Relaxed surfaces of Nb3O7F (Cmmm)

Miller indices refer to the conventional cell with roughly a = 6.6 Å, b = 10.9 Å, c = 3.9 Å. A slab's termination, or an adsorbate's site, needn't be the most stable one. Unless it was free, the lattice is the bulk crystal's, which may come from another functional.

A (100) slab (4 F, 12 Nb and 28 O atoms), relaxed in r2SCAN+rVV10 with the first 18 atoms held:
44
Lattice="3.8354 0 0 0 10.699 0 0 0 26.9113" pbc="T T F"
F 0 0 11.845
O 1.918 1.974 11.845
Nb 0 2.121 11.845
Nb 0 5.349 11.845
O 1.918 5.349 11.845
Nb 0 8.578 11.845
O 1.918 8.725 11.845
O 0 3.786 13.078
O 0 6.913 13.078
O 0 1.563 13.834
O 0 9.136 13.834
Nb 0 0 15.067
O 1.918 0 15.067
Nb 0 3.228 15.067
O 1.918 3.376 15.067
F 0 5.349 15.067
O 1.918 7.323 15.067
Nb 0 7.47 15.067
O 0 1.678 7.429
O 0 9.021 7.429
F 0 5.349 8.335
Nb 0 0 8.404
O 1.918 3.424 8.442
O 1.918 7.275 8.442
O 1.918 0 8.608
Nb 0 3.156 8.67
Nb 0 7.543 8.67
O 0 1.566 9.865
O 0 9.133 9.865
O 0 3.802 10.595
O 0 6.897 10.595
O 0 1.547 16.316
O 0 9.152 16.316
O 0 3.784 17.046
O 0 6.915 17.046
Nb 0 2.194 18.242
Nb 0 8.505 18.242
O 1.918 5.349 18.303
O 1.918 1.926 18.47
Nb 0 5.349 18.507
O 1.918 8.773 18.47
F 0 0 18.577
O 0 3.671 19.482
O 0 7.028 19.482

A (110) slab (4 F, 12 Nb and 28 O atoms), relaxed in r2SCAN+rVV10 with the first 14 atoms held:
44
Lattice="6.2448 0 0 0 7.6708 0 0 0 25.8197" pbc="T T F"
Nb 2.766 0 11.816
Nb 2.766 3.835 11.816
O 2.892 1.918 11.892
O 2.892 5.753 11.892
O 0.703 0 12.013
O 0.703 3.835 12.013
F 4.583 0 12.91
F 4.583 3.835 12.91
O 2.217 0 13.807
O 2.217 3.835 13.807
O 0.028 1.918 13.928
O 0.028 5.753 13.928
Nb 0.155 0 14.004
Nb 0.155 3.835 14.004
F 2.535 0 6.853
O 5.363 0 8.253
O 3.376 2.021 8.254
O 5.585 3.835 8.287
O 3.376 5.65 8.254
Nb 3.49 0 8.456
Nb 3.756 3.835 8.668
O 2.003 0 9.823
O 2.068 3.835 9.887
Nb 6.201 0 10.047
O 0.102 1.912 10.065
Nb 0.145 3.835 10.082
O 0.102 5.759 10.065
O 4.294 0 10.465
O 4.383 3.835 10.49
O 4.782 0 15.33
O 4.871 3.835 15.355
Nb 2.775 0 15.737
O 2.818 1.924 15.755
Nb 2.964 3.835 15.773
O 2.818 5.747 15.755
O 0.853 0 15.933
O 0.917 3.835 15.997
Nb 5.409 0 17.152
Nb 5.675 3.835 17.364
O 3.58 0 17.532
O 5.789 1.815 17.566
O 3.802 3.835 17.566
O 5.789 5.856 17.566
F 0.385 3.835 18.967

A (100) slab (6 F, 18 Nb and 42 O atoms), relaxed in r2SCAN+rVV10 with the first 22 atoms held:
66
Lattice="3.8354 0 0 0 10.699 0 0 0 33.3549" pbc="T T F"
O 0 1.563 13.834
O 0 9.136 13.834
Nb 0 0 15.067
O 1.918 0 15.067
Nb 0 3.228 15.067
O 1.918 3.376 15.067
F 0 5.349 15.067
O 1.918 7.323 15.067
Nb 0 7.47 15.067
O 0 1.563 16.299
O 0 9.136 16.299
O 0 3.786 17.056
O 0 6.913 17.056
F 0 0 18.288
O 1.918 1.974 18.288
Nb 0 2.121 18.288
Nb 0 5.349 18.288
O 1.918 5.349 18.288
Nb 0 8.578 18.288
O 1.918 8.725 18.288
O 0 3.786 19.521
O 0 6.913 19.521
O 0 1.687 7.43
O 0 9.012 7.43
F 0 5.349 8.349
Nb 0 0 8.383
O 1.918 3.425 8.449
O 1.918 7.274 8.449
O 1.918 0 8.587
Nb 0 3.162 8.682
Nb 0 7.536 8.682
O 0 1.542 9.864
O 0 9.157 9.864
O 0 3.771 10.6
O 0 6.928 10.6
O 1.918 5.349 11.726
Nb 0 2.098 11.821
Nb 0 8.601 11.821
F 0 0 11.858
O 1.918 1.994 11.886
Nb 0 5.349 11.877
O 1.918 8.705 11.886
O 0 3.802 13.073
O 0 6.897 13.073
O 0 1.547 20.281
O 0 9.152 20.281
Nb 0 0 21.478
Nb 0 3.252 21.534
O 1.918 3.356 21.469
F 0 5.349 21.497
O 1.918 7.343 21.469
Nb 0 7.447 21.534
O 1.918 0 21.629
O 0 1.578 22.755
O 0 9.121 22.755
O 0 3.807 23.491
O 0 6.891 23.491
Nb 0 2.187 24.673
Nb 0 8.512 24.673
O 1.918 5.349 24.768
O 1.918 1.924 24.906
O 1.918 8.775 24.906
F 0 0 25.006
Nb 0 5.349 24.972
O 0 3.662 25.925
O 0 7.037 25.925
